Relaxed crystal structures

KAgFeTe2 (Cmme), relaxed in r2SCAN:
{"group": "Cmme", "cell": {"a": 5.969, "b": 15.114, "c": 6.423}, "sites": [["Fe", "4a", 0.25, 0, 0], ["Ag", "4b", 0.25, 0, 0.5], ["K", "4g", 0, 0.25, 0.7407], ["Te", "8m", 0, 0.1119, 0.2244]]}

LiAgFe2Te4 (Pm), relaxed in r2SCAN:
{"group": "Pm", "cell": {"a": 7.643, "b": 4.261, "c": 7.222, "beta": 90.14}, "sites": [["Fe", "1a", 0.337, 0, 0], ["Fe", "1a", 0.6631, 0, 0.4997], ["Ag", "1b", 0.8279, 0.5, 0.0151], ["Li", "1b", 0.1792, 0.5, 0.5062], ["Te", "1a", 0.3577, 0, 0.3538], ["Te", "1a", 0.6432, 0, 0.8545], ["Te", "1b", 0.8292, 0.5, 0.3981], ["Te", "1b", 0.174, 0.5, 0.8904]]}

KAgFe2Te4 (P2), relaxed in r2SCAN:
{"group": "P2", "cell": {"a": 6.048, "b": 6.19, "c": 8.027, "beta": 113.65}, "sites": [["Fe", "1a", 0, 0, 0], ["Fe", "1c", 0.5, -0.001, 0], ["Ag", "1a", 0, 0.5026, 0], ["K", "1d", 0.5, 0.2598, 0.5], ["Te", "2e", 0.3694, 0.7777, 0.2127], ["Te", "2e", 0.8553, 0.2262, 0.2104]]}

KAgFe2Te4 (P2), relaxed in r2SCAN:
{"group": "P2", "cell": {"a": 5.958, "b": 5.96, "c": 8.251, "beta": 114.94}, "sites": [["Fe", "1a", 0, 0, 0], ["Fe", "1c", 0.5, 0.5039, 0], ["Ag", "1a", 0, 0.5019, 0], ["K", "1d", 0.5, 0.2875, 0.5], ["Te", "2e", 0.3931, 0.7737, 0.2056], ["Te", "2e", 0.8475, 0.229, 0.2048]]}

AgCuFe2Te4 (Pm), relaxed in r2SCAN:
{"group": "Pm", "cell": {"a": 7.417, "b": 4.22, "c": 7.112, "beta": 89.96}, "sites": [["Fe", "1a", 0.335, 0, 0], ["Fe", "1a", 0.6636, 0, 0.4976], ["Ag", "1b", 0.8401, 0.5, 0.0149], ["Cu", "1b", 0.1808, 0.5, 0.4988], ["Te", "1a", 0.3365, 0, 0.3633], ["Te", "1a", 0.6504, 0, 0.8546], ["Te", "1b", 0.8441, 0.5, 0.4001], ["Te", "1b", 0.1833, 0.5, 0.8618]]}
